Relaxed surfaces of BeMgZnTe3 (Cc)

Miller indices refer to the conventional cell with roughly a = 7.4 Å, b = 12.8 Å, c = 7.4 Å, beta = 109.5°. A slab's termination, or an adsorbate's site, needn't be the most stable one. Unless it was free, the lattice is the bulk crystal's, which may come from another functional.

A (010) slab (4 Be, 4 Mg, 12 Te and 4 Zn atoms), relaxed in r2SCAN+rVV10 with the first 8 atoms held:
24
Lattice="7.3082 0 0 2.2676 7.0172 0 0 0 25.4411" pbc="T T F"
Te 2.424 4.228 11.578
Be 4.797 3.492 11.656
Mg 2.273 7.004 11.743
Te 4.773 1.053 11.81
Te 5.952 4.393 13.631
Zn 8.437 3.513 13.77
Zn 3.649 0.005 13.954
Te 1.164 0.884 14.094
Te 4.784 0.858 6.985
Te 2.153 4.283 7.434
Zn 9.208 6.813 7.87
Zn 4.467 3.225 7.954
Mg 3.728 0.017 9.413
Te 1.177 1.057 9.49
Be 1.168 3.511 9.537
Te 6.094 4.257 9.693
Te 2.306 4.577 15.865
Mg 4.848 3.534 16.07
Be 2.31 7.011 16.115
Te 4.96 0.729 16.158
Be 5.639 6.691 17.627
Mg 8.178 3.262 17.761
Te 1.227 0.586 18.176
Te 5.858 4.492 18.471

A (010) slab (4 Be, 4 Mg, 12 Te and 4 Zn atoms), relaxed in r2SCAN+rVV10:
24
Lattice="7.3082 0 0 2.2676 7.0172 0 0 0 25.3588" pbc="T T F"
Te 1.296 0.7 7.04
Te 5.826 4.53 7.152
Mg 8.187 3.3 7.774
Be 5.624 6.809 7.777
Te 4.895 0.918 9.21
Zn 0.097 0.06 9.283
Zn 4.877 3.587 9.411
Te 2.392 4.464 9.729
Te 1.19 1.105 11.479
Mg 3.738 0.04 11.585
Be 1.216 3.547 11.694
Te 6.138 4.269 11.672
Be 4.87 3.547 13.664
Te 2.484 4.269 13.686
Mg 0.084 0.04 13.773
Te 4.844 1.105 13.879
Te 6.046 4.464 15.63
Zn 1.222 3.587 15.947
Zn 3.751 0.06 16.076
Te 1.241 0.918 16.149
Mg 4.533 3.3 17.585
Be 9.278 6.809 17.582
Te 2.172 4.53 18.207
Te 4.95 0.7 18.318

A (13-3) slab (10 Be, 10 Mg, 30 Te and 10 Zn atoms), relaxed in r2SCAN+rVV10 with the first 12 atoms held:
60
Lattice="12.8155 0 0 4.3408 12.2101 0 0 0 23.0859" pbc="T T F"
Te 11.317 6.921 11.402
Te 11.233 0.596 11.457
Te 6.882 0.996 11.526
Zn 4.775 5.286 11.501
Be 4.802 11.44 11.51
Mg 9.066 11.444 11.519
Mg 8.994 5.393 11.556
Be 13.262 5.405 11.559
Te 2.533 6.676 11.555
Zn 13.261 11.522 11.592
Te 2.393 0.719 11.658
Te 6.762 7.029 11.684
Te 2.541 0.668 7.036
Te 2.835 6.727 7.031
Te 11.46 0.851 7.079
Te 6.687 6.996 7.162
Te 11.347 7.189 7.191
Te 6.775 1.079 7.27
Mg 9.063 5.785 7.699
Be 4.821 5.707 7.838
Zn 13.402 5.794 7.845
Zn 9.085 11.809 7.819
Be 4.901 11.875 7.836
Mg 13.415 11.937 7.783
Zn 11.219 2.193 9.327
Mg 2.609 2.257 9.315
Te 4.933 3.834 9.326
Mg 15.52 8.33 9.298
Be 11.26 8.355 9.337
Te 9.189 9.721 9.341
Be 6.903 2.317 9.372
Te 8.98 3.629 9.375
Zn 6.886 8.389 9.384
Te 4.867 10.111 9.45
Te 13.197 9.847 9.512
Te 13.22 3.912 9.598
Te 4.839 9.935 13.509
Te 4.777 3.628 13.593
Te 13.231 4.016 13.614
Be 6.828 2.277 13.673
Zn 11.132 8.317 13.684
Be 6.816 8.448 13.723
Te 8.903 9.74 13.689
Mg 11.09 2.205 13.781
Zn 2.472 2.315 13.798
Te 8.795 3.758 13.757
Mg 15.355 8.35 13.82
Te 13.157 10.049 13.766
Be 13.199 5.763 15.24
Be 13.226 11.914 15.237
Zn 8.927 5.861 15.257
Zn 4.654 11.831 15.263
Mg 4.652 5.701 15.367
Mg 8.922 11.898 15.363
Te 6.948 0.982 15.743
Te 11.205 6.885 15.89
Te 6.842 7.25 15.856
Te 10.903 0.635 16.064
Te 2.316 1.024 16.084
Te 15.115 6.828 16.131

A (33-1) slab (10 Be, 10 Mg, 30 Te and 10 Zn atoms), relaxed in r2SCAN+rVV10 with the first 12 atoms held:
60
Lattice="7.4478 0 0 0.3133 20.8697 0 0 0 23.1978" pbc="T T F"
Te 2.187 0.779 11.43
Te 7.022 4.26 11.534
Te 5.113 18.267 11.492
Zn 4.715 0.035 11.555
Mg 2.244 3.529 11.594
Mg 7.196 7.009 11.631
Zn 4.712 10.472 11.646
Be 2.327 13.97 11.639
Te 7.512 14.964 11.642
Be 7.43 17.447 11.59
Te 4.555 7.838 11.721
Te 2.274 11.489 11.768
Te 2.608 11.131 7.049
Te 7.405 14.537 6.952
Te 4.654 18.023 7.035
Te 1.815 0.751 7.28
Te 4.884 7.821 7.262
Te 6.999 4.385 7.379
Mg 7.13 17.127 7.713
Zn 2.168 13.554 7.806
Mg 4.588 20.61 7.835
Zn 1.786 3.239 7.919
Be 6.879 6.7 7.937
Be 4.583 10.11 7.877
Te 1.088 7.69 9.298
Be 0.915 0.033 9.437
Be 5.987 3.475 9.42
Te 3.664 4.293 9.36
Zn 3.615 6.92 9.379
Mg 1.223 10.441 9.352
Te 5.991 11.178 9.444
Mg 6.166 13.941 9.36
Zn 3.658 17.432 9.391
Te 6.072 0.995 9.501
Te 3.522 14.776 9.639
Te 1.185 18.406 9.632
Te 6.237 11.376 13.646
Te 3.613 14.772 13.584
Te 1.01 18.266 13.652
Mg 0.917 0.144 13.84
Te 5.718 0.965 13.809
Zn 5.888 3.594 13.842
Te 1.201 8.04 13.769
Be 1.118 10.547 13.825
Zn 6.159 14.04 13.77
Mg 3.679 17.535 13.793
Te 3.427 4.583 13.867
Be 3.485 7.067 13.852
Be 1.946 3.394 15.295
Zn 6.974 6.764 15.282
Be 4.207 0.003 15.352
Mg 4.444 10.264 15.385
Mg 1.851 13.8 15.43
Zn 6.793 17.354 15.4
Te 4.644 7.623 15.929
Te 2.252 1.154 16.049
Te 7.299 4.3 15.952
Te 1.973 11.172 16.025
Te 6.916 14.902 16.147
Te 4.687 18.634 16.14

A (22-1) slab (8 Be, 8 Mg, 24 Te and 8 Zn atoms), relaxed in r2SCAN+rVV10 with the first 18 atoms held:
48
Lattice="7.4478 0 0 1.4258 14.1316 0 0 0 26.4601" pbc="T T F"
Te 4.725 8.619 11.092
Zn 7.254 7.902 11.328
Te 7.338 5.285 11.664
Be 2.207 4.49 11.884
Te 2.289 2.043 12.311
Be 4.552 1.06 12.458
Zn 8.363 11.735 12.994
Te 5.925 12.758 12.961
Mg 3.399 8.309 13.502
Te 8.206 9.142 13.466
Te 3.226 5.577 13.821
Mg 5.895 4.864 13.991
Te 5.838 2.121 14.245
Zn 0.918 1.404 14.481
Te 2.429 12.918 14.817
Be 4.745 12.123 15.037
Te 4.827 9.676 15.464
Be 7.09 8.693 15.611
Te 4.222 8.083 6.991
Te 6.88 4.431 7.313
Mg 6.599 7.142 7.619
Te 2.181 1.005 7.733
Mg 1.933 3.707 8.054
Te 6.213 11.779 8.303
Zn 4.374 0.148 8.733
Be 3.481 7.645 9.142
Te 1.105 8.541 9.151
Be 8.16 10.9 9.276
Zn 5.855 4.192 9.684
Te 3.396 5.176 9.856
Mg 0.929 0.721 10.167
Te 5.741 1.592 10.385
Mg 4.871 11.319 10.679
Te 2.178 12.119 10.708
Te 7.068 6.25 16.095
Zn 2.099 5.284 16.175
Te 1.888 2.645 16.626
Mg 4.588 1.918 16.662
Te 5.933 13.232 16.893
Zn 3.13 8.644 17.14
Mg 8.585 12.247 17.208
Te 8.247 9.585 17.63
Be 5.555 5.342 17.666
Be 0.29 1.996 18.241
Te 3.467 6.315 18.186
Zn 4.005 13.628 18.353
Te 5.815 3.232 18.774
Te 1.833 14.012 19.397
